Relaxed point defects in Hf5Al3N (P63/mcm)

Each is one defect in a periodic cell, named by the atoms that it adds and removes. Nearby atoms may have rearranged, and its site needn't be the most stable one. Unless it was free, the lattice is the bulk crystal's, which may come from another functional.

One interstitial Pd atom (Al24Hf40N8Pd), relaxed in r2SCAN with the lattice free:
73
Lattice="-8.0458 0.0069 5.6774 -16.1002 0.0185 -0.0121 0.0161 -14.0547 0.0058" pbc="T T T"
Hf -0.064 -9.499 0.035
N -12.078 -7.042 0.005
Hf -7.936 -4.487 0.023
Hf -12.189 -2.467 -0.003
Hf -4.089 -2.494 0.007
N -8.08 -0.104 0.038
Al -14.158 -11.36 0.683
Al -15.341 -6.931 1.05
Al -3.247 -0.044 1.238
Hf -16.951 -12.522 1.26
Al -7.307 -7.024 1.319
Al -11.332 -0.016 1.294
Hf -8.95 -12.502 1.4
Al -6.403 -11.233 1.389
Hf -13.004 -8.619 1.421
Hf -4.966 -8.621 1.408
Hf -2.268 -7.01 1.41
Hf -4.95 -5.453 1.4
Hf -12.984 -5.45 1.382
Al -10.461 -4.191 1.387
Hf -17.02 -1.608 1.427
Hf -8.968 -1.622 1.433
Al -2.427 -9.87 1.544
Hf -10.297 -7.028 1.508
Al -2.417 -4.183 1.497
Hf -14.305 -0.041 1.493
Hf -6.211 -0.05 1.493
Al -10.426 -9.847 1.625
Al -14.49 -2.875 1.585
Al -6.405 -2.854 1.609
Pd -15.185 -10.861 2.69
Hf -4.067 -11.899 2.824
Hf -12.241 -11.757 2.77
Hf -7.949 -9.282 2.842
N -12.105 -7.017 2.834
N -4.047 -7.038 2.834
Hf -16.151 -4.884 2.85
Hf -8.137 -4.782 2.846
Hf -12.007 -2.265 2.825
Hf -20.083 -2.169 2.848
N -8.067 -0.052 2.826
N -16.1 -0.045 2.846
Hf -16.229 -8.647 2.868
Al -17.567 -11.144 3.836
Hf -7.165 -12.516 4.108
Al -9.679 -11.217 4.088
Al -21.764 -4.183 4.106
Al -13.686 -4.184 4.101
Al -21.689 -9.901 4.238
Hf -21.937 -7.044 4.191
Al -17.754 -2.872 4.24
Al -9.689 -2.836 4.243
Hf -17.914 -0.018 4.203
Hf -9.873 -0.029 4.212
Hf -19.179 -8.565 4.263
Hf -11.176 -8.614 4.275
Hf -13.875 -6.981 4.273
Hf -19.242 -5.435 4.259
Hf -11.158 -5.443 4.264
Hf -15.181 -1.661 4.312
Hf -7.133 -1.602 4.317
Al -13.681 -9.821 4.354
Al -8.814 -7.038 4.365
Al -12.801 -0.032 4.356
Al -20.871 -14.024 4.468
Hf -15.137 -12.679 4.48
Al -16.873 -6.876 4.713
Hf -19.643 -11.611 5.566
Hf -16.201 -9.51 5.641
Hf -11.957 -11.65 5.668
N -12.082 -7.025 5.676
Hf -8.035 -4.518 5.673
N -8.06 -0.053 5.663
